Li2TeBr6 (R-3)

Li2TeBr6 was derived from Ag2TeCl6 (R-3; itself a constructed crystal) by replacing Cl by Br, then replacing Ag by Li.

We optimised the atoms and lattice with plane-wave HSE06+D3 in VASP, keeping the symmetry. For comparison we relaxed it with r2SCAN+D3(BJ) (our DFT code) and r2SCAN+rVV10 (our DFT code).

Computing times, on virtual CPUs of a shared AMD EPYC server
Method | k-points | One run
HSE06+D3 (VASP) | 2×2×2 | not given
r2SCAN+D3(BJ) (our DFT code) | 4×4×4 | 34 s on 1 CPU
r2SCAN+rVV10 (our DFT code) | 4×4×4 | 14 s on 1 CPU
TASK (VASP) | 4×4×4 | not given
r2SCANh (VASP) | 2×2×2 | not given
HSE06+BSE (VASP) | 5×5×5 | not given
One run is the wall time to compute the 9-atom cell from scratch, at fixed geometry with those k-points, plus any analysis of its bands, orbitals and charges, which differs between methods. Semilocal runs correct the energies, forces and stresses of HSE06+D3 (VASP) for a coarse k-mesh, and a single run's time leaves them out. The time of a method with +BSE in its name includes its semilocal bands and screening, but not the run whose gap it borrows.

Spin-orbit coupling is left out of the properties listed below, though the crystal holds Te. The formation energy's elemental references include the Br2 molecule. HSE06+D3 (VASP): In tests on layered crystals, this functional mostly had a layer's own lattice within 1%, but put the layers 2 to 3% too far apart. The HSE06+D3 k-mesh is coarse, which can put its gap about 0.1 eV off.

The crystal is trigonal (R-3). Its primitive cell in fractional coordinates:
a, b, c = 7.548, 7.548, 7.548 Å; α, β, γ = 53.22°, 53.22°, 53.22°
Br 0.2509 0.5923 0.9199
Br 0.7491 0.4077 0.0801
Br 0.5923 0.9199 0.2509
Br 0.4077 0.0801 0.7491
Br 0.9199 0.2509 0.5923
Br 0.0801 0.7491 0.4077
Li 0.667 0.667 0.667
Li 0.333 0.333 0.333
Te 0 0 0

At 0 K, HSE06+D3 finds no imaginary vibration at the zone centre.

Property | Method and value
Band gap (eV) | HSE06+D3 gives 3.34, r2SCAN+D3(BJ) gives 2.79, r2SCAN+rVV10 gives 2.78
Formation energy (eV/atom) | r2SCAN+D3(BJ) gives −1.204, r2SCAN+rVV10 gives −1.214
Volume per atom (Å³) | HSE06+D3 gives 28.43, r2SCAN+D3(BJ) gives 27.39, r2SCAN+rVV10 gives 27.27
Harmonic-mean hole mass (m_e) | r2SCAN+D3(BJ) gives 2.04, r2SCAN+rVV10 gives 1.96

In HSE06+D3 the gap is indirect; the conduction edge is mainly Te p and Br p. TASK in the program VASP disagrees on the harmonic-mean hole mass, giving 3.46 m_e. Local-orbital LDA in the program SIESTA disagrees on the harmonic-mean hole mass, giving 1.11 m_e. Excitons were added by the Bethe-Salpeter equation (HSE06+BSE, in VASP), on r2SCAN bands moved rigidly to the gap of HSE06+D3. In tests, such excitons' binding energies lay 10 to 90% above those of published calculations. The ions are held still. In a polar crystal their screening weakens the real binding, at times severalfold if it is well under 1 eV. The equation's k-mesh and limited bands can put its refractive index 5% off, or 10% near the absorption edge. HSE06's gap is often 1 to 3 eV too narrow in a wide-gap crystal, and about 1 eV in a thin film, which puts the excitons too low by as much, and an index up to 15% too high. In HSE06+BSE, the lowest direct exciton's binding energy is 0.75 eV, the lowest bright exciton's energy is 2.67 eV and the mean refractive index at 589 nm is 2.47. The binding energy counts from the smallest direct gap, and that exciton is bright.